Relaxed crystal structures

Pr3NiCl3 (I4132), relaxed in r2SCAN+rVV10:
{"group": "I4_132", "cell": {"a": 11.564}, "sites": [["Pr", "24g", 0.125, 0.1149, 0.3649], ["Ni", "8a", 0.125, 0.125, 0.125], ["Cl", "24h", 0.125, 0.3818, 0.8682]]}

YNiCl (R-3m), relaxed in r2SCAN+rVV10:
{"group": "R-3m", "cell": {"a": 3.727, "c": 32.957}, "sites": [["Y", "6c", 0, 0, 0.0974], ["Ni", "6c", 0, 0, 0.1824], ["Cl", "6c", 0, 0, 0.3783]]}

Ca2NiCl2 (P-3m1), relaxed in r2SCAN+rVV10:
{"group": "P-3m1", "cell": {"a": 3.954, "c": 9.321}, "sites": [["Ni", "1a", 0, 0, 0], ["Ca", "2d", "1/3", "2/3", 0.1875], ["Cl", "2d", "2/3", "1/3", 0.3432]]}

Ba3NiAs2Cl4 (P21/m), relaxed in r2SCAN+rVV10:
{"group": "P2_1/m", "cell": {"a": 10.006, "b": 5.463, "c": 11.937, "beta": 94.36}, "sites": [["As", "4f", -0.0122, -0.0027, 0.1569], ["Ni", "2e", 0.9676, 0.25, 0.9968], ["Ba", "2e", 0.2775, 0.25, 0.0366], ["Ba", "2e", 0.714, 0.25, 0.275], ["Ba", "2e", 0.1573, 0.25, 0.3925], ["Cl", "2e", 0.3291, 0.25, 0.6225], ["Cl", "2e", 0.6048, 0.25, 1.025], ["Cl", "2e", 0.8826, 0.25, 0.5033], ["Cl", "2e", 0.4072, 0.25, 0.2728]]}

La2NiCl4 (P21/m), relaxed in r2SCAN+rVV10:
{"group": "P2_1/m", "cell": {"a": 10.096, "b": 4.266, "c": 8.056, "beta": 89.55}, "sites": [["Ni", "2e", -0.0389, 0.25, 0.011], ["La", "2e", 0.1253, 0.25, 0.73], ["La", "2e", 0.7234, 0.25, 0.8339], ["Cl", "2e", 0.3605, 0.25, 0.9217], ["Cl", "2e", 0.7354, 0.25, 0.4229], ["Cl", "2e", 0.4133, 0.25, 0.3141], ["Cl", "2e", 0.077, 0.25, 0.3506]]}

La2NiCl4 (I4/m), no spin, relaxed in r2SCAN+rVV10:
{"group": "I4/m", "cell": {"a": 10.792, "c": 6.59}, "sites": [["Ni", "4d", 0, 0.5, 0.25], ["La", "8h", 0.1938, 0.5961, 0], ["Cl", "16i", 0.0996, 0.796, 0.2503]]}

NaCa2NiCl3 (P4/mmm), relaxed in r2SCAN+rVV10:
{"group": "P4/mmm", "cell": {"a": 5.568, "c": 5.498}, "sites": [["Ni", "1a", 0, 0, 0], ["Ca", "2f", 0, 0.5, 0], ["Na", "1b", 0, 0, 0.5], ["Cl", "1c", 0.5, 0.5, 0], ["Cl", "2e", 0, 0.5, 0.5]]}

NaCa2NiCl3 (P4/mmm), relaxed in r2SCANh:
{"group": "P4/mmm", "cell": {"a": 5.615, "c": 5.524}, "sites": [["Ni", "1a", 0, 0, 0], ["Ca", "2f", 0, 0.5, 0], ["Na", "1b", 0, 0, 0.5], ["Cl", "1c", 0.5, 0.5, 0], ["Cl", "2e", 0, 0.5, 0.5]]}

KBa2NiCl3 (P4/mmm), relaxed in r2SCAN+rVV10:
{"group": "P4/mmm", "cell": {"a": 6.191, "c": 6.157}, "sites": [["Ni", "1a", 0, 0, 0], ["Ba", "2f", 0, 0.5, 0], ["K", "1b", 0, 0, 0.5], ["Cl", "1c", 0.5, 0.5, 0], ["Cl", "2e", 0, 0.5, 0.5]]}

Sr6Ni2AsCl5 (I4/mmm), relaxed in r2SCAN+rVV10:
{"group": "I4/mmm", "cell": {"a": 8.417, "c": 11.929}, "sites": [["Ni", "4c", 0, 0.5, 0], ["As", "2a", 0, 0, 0], ["Cl", "2b", 0, 0, 0.5], ["Sr", "8h", 0.245, 0.245, 0], ["Sr", "4d", 0, 0.5, 0.25], ["Cl", "8f", 0.25, 0.25, 0.25]]}

NaSr2NiCl3 (P4/mmm), relaxed in r2SCAN+rVV10:
{"group": "P4/mmm", "cell": {"a": 5.818, "c": 5.761}, "sites": [["Ni", "1a", 0, 0, 0], ["Sr", "2f", 0, 0.5, 0], ["Na", "1b", 0, 0, 0.5], ["Cl", "1c", 0.5, 0.5, 0], ["Cl", "2e", 0, 0.5, 0.5]]}

Y2NiSiCl2 (P3m1), relaxed in r2SCAN+rVV10:
{"group": "P3m1", "cell": {"a": 3.924, "c": 10.02}, "sites": [["Y", "1a", 0, 0, 0.19], ["Y", "1a", 0, 0, 0.8099], ["Ni", "1b", "1/3", "2/3", 0.0119], ["Si", "1c", "2/3", "1/3", 0.9932], ["Cl", "1b", "1/3", "2/3", 0.6455], ["Cl", "1c", "2/3", "1/3", 0.3563]]}
